Relaxed structures from a DFT study of gaseous SiEtF3; name: ethyltrifluorosilane

They can include metastable forms and fragments. An ion may have rearranged or come apart. Learned potentials proposed many of the starting structures.

The cation of SiEtF3 (2 C, 3 F, 5 H and 1 Si atoms, charge +1, doublet), relaxed in ωB97X-D3(BJ):
11
pbc="F F F"
Si 0.426 -1.442 0.268
C -0.84 1.083 -0.059
C 0.513 0.559 -0.289
H -0.735 2.155 -0.372
H -1.609 0.669 -0.713
H -1.146 1.118 0.988
H 0.839 0.373 -1.319
H 1.311 0.83 0.413
F -0.618 -2.042 -0.707
F 1.881 -1.915 0.04
F -0.021 -1.387 1.749

The anion of SiEtF3 (2 C, 3 F, 5 H and 1 Si atoms, charge -1, doublet), relaxed in ωB97X-D3(BJ):
11
pbc="F F F"
Si -0.364 0.661 1.317
C 0.406 0.07 -1.402
C 0.025 -0.585 -0.071
H -0.4 0.72 -1.758
H 0.614 -0.666 -2.19
H 1.297 0.696 -1.287
H -0.863 -1.215 -0.208
H 0.84 -1.232 0.274
F -1.975 0.979 0.837
F -0.823 -0.265 2.609
F 1.244 0.835 1.878
